Relaxed structures: InSe

In InSe, one In atom in 16 was replaced by Na or Ca. All runs used one cell of 32 atoms, in which the atoms and the lattice relaxed.

Na substituting for In in InSe (Fm-3m), 1 in 16, relaxed in r2SCAN:
{"group": "Im-3m", "cell": {"a": 11.688}, "sites": [["In", "6b", 0, 0, 0.5], ["In", "24h", 0, 0.2484, 0.2484], ["Na", "2a", 0, 0, 0], ["Se", "8c", 0.25, 0.25, 0.25], ["Se", "12d", 0, 0.25, 0.5], ["Se", "12e", 0, 0, 0.2519]]}

Na substituting for In in InSe (Fm-3m), 1 in 16, relaxed in PBEsol:
{"group": "Im-3m", "cell": {"a": 11.588}, "sites": [["In", "6b", 0, 0, 0.5], ["In", "24h", 0, 0.2485, 0.2485], ["Na", "2a", 0, 0, 0], ["Se", "8c", 0.25, 0.25, 0.25], ["Se", "12d", 0, 0.25, 0.5], ["Se", "12e", 0, 0, 0.252]]}

Na substituting for In in InSe (Fm-3m), 1 in 16, relaxed in r2SCAN+SOC:
{"group": "Im-3m", "cell": {"a": 11.685}, "sites": [["In", "6b", 0, 0, 0.5], ["In", "24h", 0, 0.2484, 0.2484], ["Na", "2a", 0, 0, 0], ["Se", "8c", 0.25, 0.25, 0.25], ["Se", "12d", 0, 0.25, 0.5], ["Se", "12e", 0, 0, 0.2517]]}

Ca substituting for In in InSe (Fm-3m), 1 in 16, relaxed in r2SCAN:
{"group": "Im-3m", "cell": {"a": 11.746}, "sites": [["Ca", "2a", 0, 0, 0], ["In", "6b", 0, 0, 0.5], ["In", "24h", 0, 0.2497, 0.2497], ["Se", "8c", 0.25, 0.25, 0.25], ["Se", "12d", 0, 0.25, 0.5], ["Se", "12e", 0, 0, 0.2485]]}

Ca substituting for In in InSe (Fm-3m), 1 in 16, relaxed in PBEsol:
{"group": "Im-3m", "cell": {"a": 11.638}, "sites": [["Ca", "2a", 0, 0, 0], ["In", "6b", 0, 0, 0.5], ["In", "24h", 0, 0.2497, 0.2497], ["Se", "8c", 0.25, 0.25, 0.25], ["Se", "12d", 0, 0.25, 0.5], ["Se", "12e", 0, 0, 0.2489]]}

Ca substituting for In in InSe (Fm-3m), 1 in 16, relaxed in r2SCAN+SOC:
{"group": "Im-3m", "cell": {"a": 11.745}, "sites": [["Ca", "2a", 0, 0, 0], ["In", "6b", 0, 0, 0.5], ["In", "24h", 0, 0.2497, 0.2497], ["Se", "8c", 0.25, 0.25, 0.25], ["Se", "12d", 0, 0.25, 0.5], ["Se", "12e", 0, 0, 0.2487]]}
